Relaxed structures: amorphous SiO2/HfO2 with an oxide layer of 75% B and 25% Ta

Each slab has the added oxide between SiO2 below and HfO2 above. Learned potentials melted, quenched and relaxed it. DFT then relaxed only its middle, for up to 12 steps.

A slab (B6Hf24O110Si24Ta2), relaxed in r2SCAN:
166
Lattice="10.5 0 0 0 10.5 0 0 0 29" pbc="T T F"
O 6.88 1.986 5.315
O 9.453 3.037 5.305
O 0.9 5.006 5.408
O 8.8 5.603 5.529
O 7.811 8.13 5.55
O 8.746 0.333 5.688
O 3.539 5.602 5.706
O 6.226 5.941 5.808
Si 8.409 1.913 5.891
Si 9.922 4.499 5.925
O 1.839 7.519 5.919
O 4.389 0.881 5.967
O 4.967 3.49 6.014
Si 5.539 1.998 6.238
Si 2.026 5.938 6.172
Si 7.684 6.596 6.151
O 10.185 8.838 6.237
O 2.057 10.131 6.219
Si 4.941 5.082 6.325
Si 8.664 9.329 6.298
Si 1.22 8.806 6.662
Si 3.386 0.126 7.009
O 8.416 2.32 7.462
O 10.035 4.465 7.554
O 3.985 9.291 7.695
O 5.978 1.661 7.784
O 1.813 5.718 7.773
O 7.998 6.759 7.766
O 8.048 9.364 7.818
O 4.933 5.23 7.928
O 3.024 1.074 8.252
O 1.264 8.725 8.283
O 1.68 3.224 8.351
Si 0.859 4.606 8.468
O 5.887 7.891 8.477
Si 7.259 2.281 8.577
Si 7.469 8.053 8.618
Si 4.512 8.521 8.996
Si 2.798 2.379 9.134
O 6.754 3.71 9.161
Si 5.261 4.35 9.234
O 4.173 3.172 9.357
O 3.569 7.306 9.528
O 10.127 10.377 9.502
Si 0.75 9.218 9.711
O 7.857 1.389 9.771
O 0.487 4.934 10.01
O 7.791 8.18 10.197
O 4.839 9.446 10.297
Si 9.161 0.758 10.476
O 5.108 5.332 10.502
O 0.126 7.958 10.535
O 2.225 2.034 10.581
O 1.97 9.784 10.622
Si 3.925 6.387 10.831
O 10.083 1.907 11.128
O 2.624 5.6 11.34
Si 1.127 5.048 11.499
O 8.588 10.293 11.631
Si 1.082 2.111 11.71
Si 7.876 8.845 11.687
Si 4.859 8.947 11.855
O 4.451 7.385 11.975
Si 0.005 7.749 12.15
O 1.103 3.633 12.27
Si 2.095 9.923 12.257
O 0.277 6.131 12.433
O 6.407 9.046 12.359
O 8.933 7.942 12.562
O 3.685 9.784 12.634
O 1.483 0.874 12.694
O 1.123 8.727 12.793
O 8.657 4.298 13.873
B 8.271 3.166 14.476
O 9.176 2.123 14.646
Hf 9.99 5.628 14.681
O 6.95 3.03 14.97
O 1.025 4.536 14.957
O 0.216 7.444 14.987
O 2.128 10.006 15.204
B 1.361 0.662 15.378
O 4.603 7.792 15.437
O 10.49 0.32 15.538
B 9.302 1.059 15.491
O 1.787 1.928 15.469
O 5.514 5.571 15.909
O 4.08 3.114 16.24
O 8.275 0.675 16.301
Ta 5.878 3.777 16.312
O 8.921 5.764 16.301
B 5.227 6.918 16.279
Hf 3.715 9.368 16.342
Ta 1.823 3.681 16.462
Hf 0.302 8.511 16.625
O 8.876 8.896 16.621
O 2.43 5.371 17.063
B 8.305 10.022 17.081
O 0.217 3.446 17.361
B 8.161 5.577 17.381
O 5.172 10.35 17.372
O 2.694 0.418 17.46
O 7.454 4.359 17.463
O 5.581 7.308 17.519
O 2.531 8.339 17.524
Hf 3.967 1.847 18.02
O 5.893 2.68 17.968
O 0.28 7.03 18.039
O 0.305 9.887 18.342
O 2.44 2.998 18.404
O 8.006 6.448 18.424
O 7.849 10.128 18.381
Hf 2.33 6.487 18.72
Hf 2.195 10.083 19.241
O 9.265 1.868 19.332
Hf 7.614 3.152 19.306
O 4.1 5.983 19.266
Hf 5.923 10.222 19.308
Hf 0.442 3.129 19.371
Hf 5.944 6.543 19.382
O 4.041 0.563 19.601
O 9.265 4.417 19.567
Hf 9.739 6.489 19.654
Hf 9.503 10.254 19.755
O 1.226 5.121 19.861
O 1.24 1.204 20.016
O 6.796 1.353 20.045
O 1.903 8.246 20.019
O 6.337 8.406 20.01
O 6.663 4.772 20.052
O 9.2 8.345 20.091
O 0.127 3.092 21.637
O 5.378 3.097 21.645
O 0.126 6.595 21.637
O 5.378 6.597 21.644
O 0.128 10.097 21.641
O 5.379 10.099 21.644
O 2.658 3.098 21.832
O 7.907 3.099 21.838
O 2.657 6.596 21.837
O 7.907 6.6 21.844
O 2.659 10.096 21.835
O 7.908 10.101 21.839
Hf 1.543 1.346 22.118
Hf 6.793 1.35 22.128
Hf 1.545 4.845 22.119
Hf 6.795 4.849 22.129
Hf 1.545 8.346 22.12
Hf 6.796 8.351 22.127
Hf 4.129 3.096 23.227
Hf 9.383 3.096 23.225
Hf 4.131 6.595 23.229
Hf 9.385 6.597 23.228
Hf 4.131 10.096 23.227
Hf 9.382 10.099 23.227
O 0.181 1.347 23.597
O 2.986 1.349 23.644
O 5.428 1.347 23.604
O 0.181 4.845 23.594
O 2.986 4.846 23.649
O 5.429 4.848 23.603
O 0.181 8.342 23.596
O 5.429 8.346 23.6
O 8.237 1.35 23.652
O 8.239 4.848 23.655
O 2.987 8.347 23.65
O 8.239 8.353 23.654

A slab (B6Hf24O110Si24Ta2), relaxed in r2SCAN:
166
Lattice="10.5 0 0 0 10.5 0 0 0 30" pbc="T T F"
O 8.882 0.385 5.485
O 0.942 1.291 5.578
O 3.593 0.827 5.712
O 0.524 9.231 5.707
O 6.196 0.616 5.797
O 0.556 6.672 5.939
Si 10.387 0.167 6.065
O 2.601 3.229 6.22
Si 7.65 1.052 6.33
Si 2.325 1.642 6.321
O 7.774 2.646 6.278
O 9.667 4.363 6.436
O 2.803 8.039 6.444
O 5.389 7.23 6.627
Si 1.197 8.036 6.56
Si 4.857 0.524 6.695
O 7.023 5.058 6.701
O 4.294 5.002 7.032
Si 0.125 5.529 7.005
Si 8.195 3.984 7.057
Si 5.708 5.776 7.288
Si 4.173 8.086 7.304
Si 2.924 4.26 7.435
O 4.696 9.592 7.397
O 10.269 0.291 7.675
O 1.544 5.079 7.665
O 7.701 0.554 7.882
O 2.305 1.253 7.924
O 4.858 1.587 7.953
O 9.619 6.216 8.099
O 0.794 8.129 8.157
O 8.791 8.791 8.579
Si 8.999 10.402 8.585
O 8.339 3.732 8.653
Si 3.509 1.893 8.831
O 3.242 3.494 8.84
O 3.883 7.493 8.798
Si 9.894 7.629 8.836
O 5.988 5.991 8.876
Si 4.956 6.828 9.842
O 9.325 0.257 10.112
O 10.41 3.296 10.211
Si 8.797 3.613 10.155
O 3.53 1.435 10.383
O 9.949 7.331 10.407
O 4.2 5.817 10.809
O 5.639 7.943 10.809
O 8.095 2.36 10.952
O 8.514 4.902 11.094
Si 8.948 1.064 11.432
B 0.06 7.574 11.578
O 1.233 8.254 11.62
Si 0.434 3.053 11.734
Si 3.454 2.309 11.761
O 4.532 3.482 11.765
O 1.995 2.983 11.918
O 10.319 1.589 12.195
Si 4.428 5.039 12.209
O 5.368 10.171 12.195
Si 5.235 8.555 12.265
B 8.999 4.795 12.375
O 8.212 0.136 12.514
O 10.228 4.202 12.642
O 3.633 8.323 12.571
O 9.971 7.107 12.736
O 5.925 5.328 12.806
Si 2.124 8.641 12.925
O 3.715 1.45 13.103
O 3.191 5.473 13.131
O 1.675 10.111 13.393
Si 4.965 0.529 13.522
O 8.239 5.089 13.452
O 6.059 8.014 13.521
B 6.91 5.324 13.721
O 6.316 1.406 13.84
Si 7.693 0.592 13.991
O 1.605 7.592 14.168
Si 10.44 7.448 14.262
O 8.939 1.39 14.642
O 9.785 8.948 14.611
Hf 0.44 0.451 14.7
O 4.692 10.101 14.805
O 7.571 9.869 15.034
O 4.355 4.334 15.076
O 6.752 5.447 15.088
Hf 3.073 5.892 15.101
O 10.076 6.358 15.355
Hf 5.763 8.557 15.482
B 8.61 8.955 15.605
O 7.82 7.747 15.725
O 0.317 2.201 15.835
O 4.319 7.206 15.766
O 7.159 2.864 15.972
O 1.245 10.166 16.197
Ta 5.72 4.059 16.279
Ta 9.042 2.469 16.438
Hf 8.428 5.943 16.465
O 2.126 5.237 16.717
O 9.208 9.27 16.878
O 9.101 4.136 17.402
O 6.35 9.281 17.363
O 6.446 5.412 17.484
O 4.508 3.557 17.575
O 8.82 1.276 17.764
Hf 0.595 9.528 17.932
O 8.705 6.772 18.188
O 1.613 7.849 18.195
O 5.606 1.286 18.417
B 2.971 7.895 18.416
O 3.645 9.047 18.352
Hf 7.957 8.602 18.508
Hf 2.206 5.022 18.643
O 3.563 6.69 18.806
O 2.144 2.872 18.864
O 0.914 0.761 18.962
Hf 5.285 9.966 19.089
B 1.045 2.113 19.158
Hf 4.289 2.434 19.287
Hf 5.59 5.985 19.268
O 9.638 9.448 19.338
O 6.164 7.829 19.361
O 0.455 5.209 19.455
O 10.378 2.642 19.687
Hf 9.149 4.407 19.728
Hf 9.074 0.928 19.799
O 4.008 4.48 19.87
O 7.343 10.116 19.939
O 3.724 0.678 20.016
O 7.362 5.427 20.137
O 7.923 2.619 20.227
O 5.335 2.567 21.161
O 5.298 6.14 21.339
O 5.3 9.537 21.259
O 8.775 0.74 21.812
O 8.89 4.418 21.775
O 8.585 7.834 21.845
Hf 4.266 0.782 21.978
O 2.993 2.601 21.971
Hf 4.285 4.342 21.983
O 2.969 6.113 21.985
O 2.967 9.51 22.014
Hf 4.296 7.842 22.069
Hf 7.227 2.577 22.199
Hf 7.227 6.08 22.198
Hf 7.227 9.578 22.202
O 6.337 0.828 22.824
O 6.339 4.328 22.817
O 6.337 7.828 22.825
O 0.312 2.568 22.855
O 0.311 6.074 22.858
O 0.311 9.572 22.866
Hf 9.749 0.826 23.571
Hf 9.751 4.326 23.558
Hf 9.749 7.826 23.567
O 3.389 0.824 23.744
O 3.392 4.328 23.743
Hf 2.063 2.573 23.791
Hf 2.064 6.074 23.793
O 3.393 7.826 23.755
Hf 2.064 9.572 23.797
O 8.535 2.576 23.918
O 8.533 6.07 23.914
O 8.533 9.572 23.924
O 1.024 0.826 24.64
O 1.024 4.321 24.631
O 1.023 7.82 24.639

A slab (B6Hf24O110Si24Ta2), relaxed in r2SCAN:
166
Lattice="10.5 0 0 0 10.5 0 0 0 29" pbc="T T F"
O 8.595 2.858 5.22
O 0.786 3.398 5.396
O 10.207 0.818 5.484
O 5.875 2.416 5.541
O 2.65 5.409 5.558
O 3.262 2.797 5.694
Si 10.053 2.413 5.822
O 3.583 8.041 5.768
O 1.741 9.798 5.76
O 4.184 0.282 5.98
Si 7.246 3.088 6.121
Si 2.167 3.931 6.099
Si 4.482 1.883 6.225
O 9.866 8.601 6.178
O 5.073 6.066 6.332
Si 0.245 10.005 6.294
O 7.181 4.684 6.403
Si 3.532 6.531 6.372
O 7.477 7.368 6.37
Si 3.209 9.513 6.355
Si 6.567 6.095 6.906
Si 8.673 8.107 7.202
O 10.048 2.59 7.432
O 7.49 2.323 7.53
O 2.063 4.099 7.734
O 4.572 2.184 7.814
O 2.935 6.519 7.892
O 0.291 10.341 7.884
O 3.147 9.309 7.958
O 8.343 9.506 7.997
Si 8.811 2.454 8.452
O 6.499 6.269 8.527
O 8.938 7.068 8.471
Si 2.335 5.307 8.804
Si 9.527 10.202 8.894
O 5.319 10.347 9.033
Si 4.829 1.427 9.187
O 8.751 3.816 9.285
Si 3.758 9.866 9.334
O 8.963 1.142 9.36
Si 7.649 6.834 9.505
O 1.012 5.769 9.602
O 3.353 0.921 9.767
O 3.451 4.874 9.911
O 5.792 2.276 10.143
O 0.921 2.663 10.091
O 7.124 8.253 10.111
O 9.959 9.476 10.315
O 3.503 8.899 10.578
O 7.882 5.756 10.692
Si 8.624 4.301 10.806
B 1.188 1.883 10.985
Si 0.631 5.764 11.183
O 7.22 0.356 11.295
Si 6.739 1.899 11.408
Si 7.071 9.228 11.414
O 10.028 4.624 11.539
Si 3.563 5.352 11.456
O 10.45 7.188 11.511
O 7.855 3.069 11.559
O 4.392 6.726 11.573
Si 9.889 8.677 11.759
Si 4.227 8.277 11.897
O 1.354 1.045 11.988
O 2.027 5.529 12.005
O 5.66 8.981 12.161
O 4.499 4.36 12.31
O 8.342 8.725 12.274
O 5.792 2.031 12.734
O 3.106 2.349 12.781
B 2.361 1.23 12.928
O 0.208 9.214 13.053
Si 4.527 3.01 13.16
O 3.337 8.484 13.21
O 2.577 0.38 13.93
B 0.202 8.798 14.383
Si 2.818 9.364 14.458
O 8.048 3.417 14.57
O 10.152 4.497 14.625
O 6.873 0.319 14.736
O 4.886 3.17 14.709
B 8.766 4.552 14.785
O 1.421 8.765 15.017
O 9.599 8.453 15.087
B 6.873 9.599 15.053
Hf 6.606 2.309 15.2
O 8.154 5.689 15.217
O 6.911 8.411 15.431
O 2.579 4.602 15.718
O 3.877 9.442 15.666
Ta 0.766 4.444 16.164
Hf 8.52 7.296 16.284
B 3.736 4.6 16.536
O 0.236 2.766 16.695
O 10.318 6.061 16.693
O 4.388 5.769 16.763
O 6.679 2.309 17.078
O 4.056 3.464 17.208
Hf 3.634 9.849 17.585
O 1.81 10.408 17.736
O 6.974 7.357 17.928
O 4.803 0.785 18.108
O 9.37 7.97 18.12
O 1.282 4.525 18.27
O 9.161 4.398 18.435
Ta 5.25 2.603 18.519
O 6.192 4.483 18.532
Hf 5.263 6.34 18.452
O 1.388 7.671 18.458
O 9.655 0.778 18.591
Hf 10.287 2.711 18.716
O 4.12 8.276 18.746
Hf 0.311 9.496 18.712
Hf 10.424 6.154 18.758
O 3.774 2.879 19.686
O 3.649 5.89 19.656
Hf 7.797 7.92 19.781
Hf 7.709 4.401 19.878
Hf 2.471 4.238 19.996
Hf 2.613 7.669 20.034
O 8.792 2.627 20.136
O 8.877 6.199 20.076
O 6.366 2.506 20.151
O 9.257 9.389 20.152
O 6.775 9.68 20.245
Hf 8.308 0.63 20.255
O 1.045 2.767 20.265
O 6.383 6.285 20.296
O 1.469 9.412 20.325
O 1.216 6.068 20.389
O 4.693 0.831 21.948
O 9.943 0.837 21.942
O 4.689 4.335 21.946
O 9.938 4.337 21.943
O 4.692 7.835 21.949
O 9.941 7.829 21.945
O 1.969 0.83 22.144
O 7.221 0.831 22.135
O 1.967 4.332 22.148
O 7.216 4.331 22.136
O 1.969 7.825 22.147
O 7.218 7.832 22.137
Hf 0.854 2.581 22.43
Hf 6.103 2.581 22.427
Hf 0.852 6.078 22.436
Hf 6.102 6.081 22.425
Hf 0.856 9.579 22.429
Hf 6.102 9.582 22.43
Hf 3.44 0.829 23.533
Hf 8.69 0.831 23.525
Hf 3.441 4.329 23.534
Hf 8.687 4.33 23.527
Hf 3.44 7.828 23.536
Hf 8.687 7.83 23.528
O 4.733 2.58 23.899
O 9.981 2.583 23.898
O 4.736 6.081 23.902
O 9.982 6.08 23.907
O 4.734 9.583 23.905
O 9.982 9.584 23.896
O 2.291 2.579 23.96
O 7.54 2.581 23.953
O 2.293 6.078 23.966
O 7.54 6.081 23.951
O 2.291 9.577 23.959
O 7.541 9.582 23.953

A slab (B6Hf24O110Si24Ta2), relaxed in r2SCAN:
166
Lattice="10.5 0 0 0 10.5 0 0 0 29" pbc="T T F"
O 2.804 2.815 5.321
O 8.186 3.61 5.302
O 4.209 0.537 5.532
O 5.684 2.677 5.468
O 0.268 4.088 5.642
O 9.304 6.249 5.559
O 7.726 0.898 5.686
O 0.856 7.983 5.743
Si 4.201 2.12 5.894
Si 7.235 2.443 5.977
Si 9.264 4.665 5.975
O 8.827 8.846 5.985
O 6.186 9.282 5.964
O 3.549 8.567 6.052
Si 1.425 3.113 6.212
Si 9.853 7.605 6.295
Si 4.667 9.713 6.352
Si 7.643 9.903 6.378
O 0.707 1.694 6.606
Si 2.077 8.446 6.727
O 1.689 9.894 7.332
O 4.124 2.274 7.5
O 8.797 4.752 7.53
O 7.365 2.613 7.599
O 1.978 3.761 7.598
Si 0.971 0.713 7.889
O 10.065 7.369 7.921
O 4.688 10.034 7.941
O 2.145 7.383 7.96
O 7.71 10.076 7.988
Si 2.926 2.761 8.467
Si 7.881 3.848 8.517
O 10.11 0.345 8.652
O 1.993 1.491 8.896
Si 0.854 7.152 8.924
O 6.599 4.555 9.167
Si 8.641 10.46 9.239
Si 4.697 10.061 9.532
O 8.915 3.44 9.685
O 3.52 3.617 9.666
O 0.908 5.709 9.673
O 4.667 1.075 10.119
O 7.889 1.083 10.15
O 0.825 8.211 10.168
O 3.436 9.298 10.23
O 5.994 9.341 10.226
O 6.171 6.776 10.334
O 8.809 9.228 10.271
Si 6.458 5.236 10.63
Si 8.968 3.849 11.248
Si 3.752 3.958 11.218
Si 1.056 5.307 11.253
Si 6.062 8.075 11.257
O 5.207 4.614 11.422
O 7.865 5.043 11.44
O 10.491 4.166 11.621
Si 4.637 1.33 11.739
Si 7.68 1.344 11.749
O 2.553 4.912 11.668
Si 0.8 8.093 11.795
Si 3.546 9.135 11.865
Si 8.611 9.158 11.881
O 3.712 2.596 12.077
O 4.712 8.046 12.147
O 6.158 1.621 12.17
O 8.544 2.621 12.188
O 0.685 6.548 12.196
O 7.387 8.155 12.179
O 2.119 8.733 12.447
O 4.022 0.048 12.492
O 10.03 8.774 12.5
O 8.238 0.074 12.562
O 6.266 6.114 14.221
B 7.561 5.877 14.591
O 3.897 6.538 14.717
O 8.018 4.559 14.818
O 8.472 6.841 14.803
B 5.162 6.178 15.054
O 9.348 1.823 15.233
O 10.356 9.065 15.461
O 3.13 4.053 15.669
O 0.799 6.208 15.929
O 2.931 9.825 15.913
Ta 9.68 0.176 16.097
Ta 8.466 3.307 16.124
O 5.101 8.847 16.085
O 1.123 0.912 16.237
Hf 9.76 7.335 16.198
O 6.99 2.239 16.254
Hf 2.737 5.93 16.262
O 5.343 5.799 16.37
B 3.778 8.815 16.364
O 7.986 9.986 16.537
O 4.097 2.032 16.65
B 3.22 3.064 16.553
B 2.174 0.128 16.669
O 3.217 7.833 17.164
O 7.888 7.209 17.533
Hf 6.466 8.954 17.502
O 9.882 3.244 17.609
O 7.732 4.378 17.622
O 2.325 3.183 17.666
Hf 5.767 2.036 17.803
O 9.91 0.401 18.014
O 2.289 0.243 18.058
O 5.363 0.108 18.197
O 5.064 3.875 18.245
Hf 6.107 5.611 18.205
O 10.354 7.73 18.21
Hf 0.904 1.925 18.353
O 2.79 5.612 18.39
O 5.467 7.495 18.518
O 7.5 2 19.105
B 0.554 8.437 19.186
Hf 3.586 7.335 19.34
O 7.613 9.181 19.332
Hf 3.425 3.861 19.439
Hf 8.801 3.947 19.396
Hf 3.671 0.391 19.547
Hf 8.661 7.272 19.471
O 1.841 8.422 19.459
Hf 8.583 0.418 19.568
O 7.471 5.626 19.753
O 2.199 2.108 19.872
O 4.746 2.072 19.888
O 9.961 5.54 19.89
O 9.975 2.135 19.967
O 4.633 5.583 20.02
O 10.109 9.08 20.018
O 4.393 9.135 20.075
O 8.773 0.349 21.625
O 3.522 0.356 21.625
O 3.519 3.845 21.621
O 8.769 3.853 21.624
O 8.772 7.349 21.626
O 3.524 7.351 21.62
O 0.799 0.349 21.822
O 6.052 0.35 21.816
O 6.047 3.848 21.818
O 0.797 3.85 21.82
O 0.8 7.348 21.814
O 6.05 7.351 21.822
Hf 4.933 2.098 22.108
Hf 10.185 2.099 22.108
Hf 4.936 5.599 22.104
Hf 10.183 5.599 22.109
Hf 4.938 9.101 22.106
Hf 10.186 9.098 22.109
Hf 2.271 0.349 23.21
Hf 7.521 0.349 23.208
Hf 2.271 3.848 23.208
Hf 7.518 3.848 23.208
Hf 2.272 7.347 23.203
Hf 7.522 7.348 23.212
O 1.123 2.1 23.636
O 3.564 2.101 23.584
O 6.372 2.098 23.635
O 8.813 2.102 23.579
O 1.125 5.602 23.634
O 3.566 5.598 23.574
O 6.373 5.599 23.633
O 8.815 5.601 23.584
O 1.125 9.096 23.635
O 3.566 9.101 23.576
O 6.374 9.103 23.636
O 8.816 9.099 23.582

A slab (B6Hf24O110Si24Ta2), relaxed in r2SCAN:
166
Lattice="10.5 0 0 0 10.5 0 0 0 29" pbc="T T F"
O 7.322 1.73 5.311
O 6.641 9.567 5.39
O 9.236 10.458 5.419
O 0.609 8.67 5.535
O 7.77 4.581 5.628
O 7.495 7.1 5.576
O 1.306 0.767 5.779
O 10.034 6.24 5.842
Si 7.697 0.242 5.863
O 2.22 6.694 6.036
O 4.83 7.526 5.978
Si 6.352 8.117 6.122
Si 0.179 10.134 6.074
O 3.028 2.708 6.249
Si 7.357 3.101 6.217
Si 8.454 5.959 6.218
O 4.219 4.967 6.338
Si 0.727 7.261 6.336
Si 3.73 6.478 6.602
O 5.844 3.1 6.834
Si 1.938 1.7 6.951
Si 4.263 3.494 7.005
O 8.655 2.882 7.146
O 7.672 0.173 7.497
O 6.643 8.289 7.705
O 0.143 10.117 7.704
O 0.671 2.4 7.752
O 8.443 6.073 7.852
O 0.541 7.594 7.936
O 2.887 0.908 8.037
O 3.634 6.554 8.2
Si 9.725 2.888 8.333
Si 7.491 9.409 8.506
O 3.903 3.24 8.598
Si 0.024 8.908 8.784
O 10.012 4.357 8.968
O 8.914 8.829 9.065
Si 3.538 1.78 9.297
Si 9.047 5.606 9.307
O 9.118 2.02 9.522
Si 3.564 6.656 9.796
O 6.621 9.846 9.774
O 4.928 1.284 10.013
O 0.957 9.16 10.014
O 7.668 5.277 10.124
O 5.044 6.13 10.164
O 2.269 5.791 10.31
O 10.076 6.42 10.305
O 2.347 1.759 10.416
O 3.335 8.152 10.468
Si 6.148 0.505 10.773
Si 6.426 5.863 10.958
Si 9.057 1.746 11.104
Si 0.925 6.097 11.207
Si 1.981 8.737 11.182
O 10.345 0.75 11.318
O 7.51 1.273 11.298
Si 1.436 1.087 11.597
O 6.858 7.295 11.626
O 1.29 7.501 11.992
O 2.144 10.148 11.99
O 9.366 2.987 12.119
O 5.901 4.858 12.136
O 5.567 10.362 12.143
O 0.701 4.865 12.234
O 1.338 2.263 12.732
B 6.35 7.581 12.849
Si 0.225 3.463 12.897
B 5.065 5.527 12.984
B 6.228 9.992 13.273
O 3.851 5.014 13.372
O 5.394 6.784 13.445
O 8.371 5.867 13.535
O 6.669 8.74 13.514
O 6.421 0.408 14.299
O 10.478 3.639 14.514
B 8.27 5.418 14.669
Si 3.72 4.565 14.908
O 1.808 10.271 14.974
O 4.179 9.935 15.148
O 2.399 3.681 15.217
O 5.132 3.791 15.166
B 2.886 9.522 15.429
O 9.431 1.255 15.582
Si 0.909 3.613 15.861
O 8.174 5 15.892
Ta 5.57 0.423 15.961
O 3.633 5.713 16.022
Ta 0.359 0.177 16.148
O 9.893 9.108 16.136
O 6.612 2.234 16.257
B 5.38 3.044 16.301
O 2.732 8.505 16.297
O 4.345 1.92 16.378
O 0.985 2.247 16.843
O 0.393 4.682 16.985
O 7.074 10.291 17.123
Hf 8.323 1.695 17.217
O 5.28 3.781 17.593
O 1.856 0.087 17.674
Hf 8.934 5.417 17.689
O 7.595 7.089 17.664
O 10.065 7.133 17.788
Hf 8.748 8.728 17.832
O 4.555 10.36 17.802
Hf 3.761 5.334 17.915
O 4.867 7.154 17.911
O 9.669 0.245 17.951
O 9.049 3.349 18.023
Hf 3.154 1.762 18.15
Hf 3.355 8.582 18.181
O 2.563 3.738 18.391
O 2.417 6.663 18.55
O 7.104 1.727 19.03
Hf 0.504 3.354 19.05
O 7.406 5.164 19.222
Hf 6.27 7.039 19.269
Hf 5.994 10.48 19.289
Hf 0.641 0.105 19.4
Hf 6.225 3.545 19.391
Hf 0.721 7.161 19.39
O 7.243 8.908 19.374
O 1.88 8.89 19.549
O 1.839 1.731 19.629
O 4.617 1.804 19.675
O 10.274 5.24 19.654
O 9.863 8.798 19.718
O 4.854 5.233 19.762
O 4.712 8.818 19.834
O 9.929 1.808 19.879
O 0.621 0.032 21.443
O 5.87 0.032 21.433
O 0.619 3.53 21.44
O 5.867 3.535 21.433
O 0.621 7.035 21.439
O 5.869 7.031 21.431
O 3.342 0.035 21.626
O 8.595 0.033 21.633
O 3.338 3.533 21.625
O 8.593 3.534 21.633
O 3.343 7.033 21.633
O 8.591 7.036 21.627
Hf 4.458 1.785 21.912
Hf 9.71 1.784 21.925
Hf 4.456 5.282 21.914
Hf 9.706 5.286 21.918
Hf 4.458 8.785 21.912
Hf 9.71 8.783 21.924
Hf 1.877 0.032 23.024
Hf 7.122 0.031 23.019
Hf 1.872 3.531 23.023
Hf 7.119 3.533 23.019
Hf 1.872 7.033 23.023
Hf 7.119 7.032 23.018
O 0.578 1.784 23.4
O 3.022 1.783 23.442
O 5.826 1.786 23.386
O 8.267 1.783 23.445
O 0.574 5.287 23.391
O 3.017 5.279 23.443
O 5.822 5.284 23.39
O 8.264 5.285 23.442
O 0.58 8.782 23.398
O 3.022 8.786 23.442
O 5.826 8.784 23.387
O 8.268 8.781 23.446
